Relaxed structures: AlAs0.875Sb0.125/AlAs on AlAs0.875Sb0.125(110)

Each layer is strained to the substrate's lattice, and an alloy is one quasirandom cell.

A superlattice of the two layers (Al64As60Sb4), relaxed in r2SCAN:
128
Lattice="8.1006 0 0 0 11.456 0 0 0 32.1334" pbc="T T T"
Al 4.048 0 1.005
As 2.026 4.293 0.994
As 6.072 4.292 1.031
Al 0.006 5.695 0.999
Al 4.042 5.706 1.019
As 2.027 10.032 1.033
As 6.073 10.033 0.988
Al 0.003 11.452 1.042
Al 6.081 8.489 2.896
As 0.018 1.472 3.028
As 4.032 1.478 2.972
Al 2.021 2.906 3.017
Al 6.079 2.874 3.049
As 0.02 7.129 2.983
As 4.028 7.132 3.021
Al 2.014 8.576 3.018
Al 3.942 11.452 4.912
As 2.008 4.341 5.035
As 6.094 4.339 5.042
Al 0 5.768 5.029
As 1.994 9.989 5.038
Sb 6.094 9.996 5.018
Al 0.094 0.09 5.057
Al 4.051 5.737 5.062
As 0.019 1.464 7.102
Sb 4.041 1.455 7.068
Al 1.935 2.979 7.087
Al 6.174 2.957 7.077
As 0.018 7.142 7.09
As 4.031 7.14 7.098
Al 2.025 8.593 7.086
Al 6.074 8.514 7.169
Al 0.007 0.006 9.109
As 2.011 4.331 9.12
As 6.09 4.329 9.119
Al 0.014 5.734 9.112
Al 4.036 5.714 9.104
As 2.008 10.004 9.116
As 6.097 10.005 9.12
Al 4.048 11.378 9.186
Al 6.089 8.494 11.041
As 0.015 1.467 11.105
As 4.035 1.471 11.096
Al 2.02 2.895 11.109
Al 6.082 2.875 11.121
As 0.019 7.138 11.109
As 4.032 7.139 11.11
Al 2.009 8.573 11.117
Al 3.942 0.009 13.05
Al 0.095 0.094 13.145
As 2.012 4.332 13.129
As 6.092 4.331 13.122
Al 4.051 5.733 13.144
Al 0.001 5.753 13.132
As 1.997 9.995 13.13
Sb 6.09 10.005 13.16
As 0.024 1.47 15.187
Sb 4.037 1.465 15.206
Al 1.934 2.994 15.198
Al 6.176 2.959 15.163
As 0.021 7.133 15.19
As 4.029 7.131 15.183
Al 2.025 8.588 15.172
Al 6.075 8.5 15.297
As 2.008 4.336 17.242
As 6.094 4.333 17.202
Al 4.044 5.722 17.199
Al 0.008 5.753 17.23
As 2.005 9.993 17.199
As 6.1 9.994 17.248
Al 0.004 11.454 17.183
Al 4.05 11.361 17.305
As 4.053 1.428 19.231
As 8.099 1.427 19.187
Al 2.024 2.843 19.199
Al 6.079 2.854 19.182
As 4.053 7.166 19.197
As 8.099 7.166 19.234
Al 2.018 8.573 19.209
Al 6.084 8.578 19.243
As 2.028 4.288 21.194
As 6.074 4.289 21.187
Al 0.001 5.703 21.204
Al 4.05 5.713 21.188
As 2.028 10.029 21.195
As 6.074 10.033 21.219
Al 0 11.446 21.192
Al 4.051 11.451 21.224
As 0.001 1.433 23.187
As 4.05 1.437 23.209
Al 2.026 2.852 23.192
Al 6.076 2.852 23.188
As 0.001 7.157 23.191
As 4.05 7.157 23.184
Al 2.025 8.579 23.186
Al 6.076 8.576 23.196
As 2.025 4.298 25.182
As 6.076 4.297 25.182
Al 0.001 5.716 25.184
Al 4.05 5.716 25.18
As 2.025 10.022 25.182
As 6.076 10.024 25.183
Al 0 11.444 25.182
Al 4.05 11.441 25.19
As 0.001 1.433 27.176
As 4.05 1.436 27.174
Al 2.025 2.854 27.174
Al 6.076 2.854 27.177
As 0.001 7.159 27.175
As 4.05 7.158 27.175
Al 2.025 8.578 27.177
Al 6.076 8.576 27.167
As 6.076 10.026 29.148
As 2.024 4.297 29.167
As 6.076 4.297 29.174
Al 0 5.717 29.169
Al 4.05 5.717 29.172
As 2.025 10.023 29.171
Al -0.001 11.443 29.169
Al 4.05 11.441 29.157
As 4.052 1.429 31.143
Al 2.025 2.839 31.15
Al 6.075 8.589 31.136
As 8.098 1.427 31.168
Al 6.074 2.85 31.167
As 4.052 7.166 31.166
As 8.098 7.165 31.158
Al 2.024 8.583 31.169
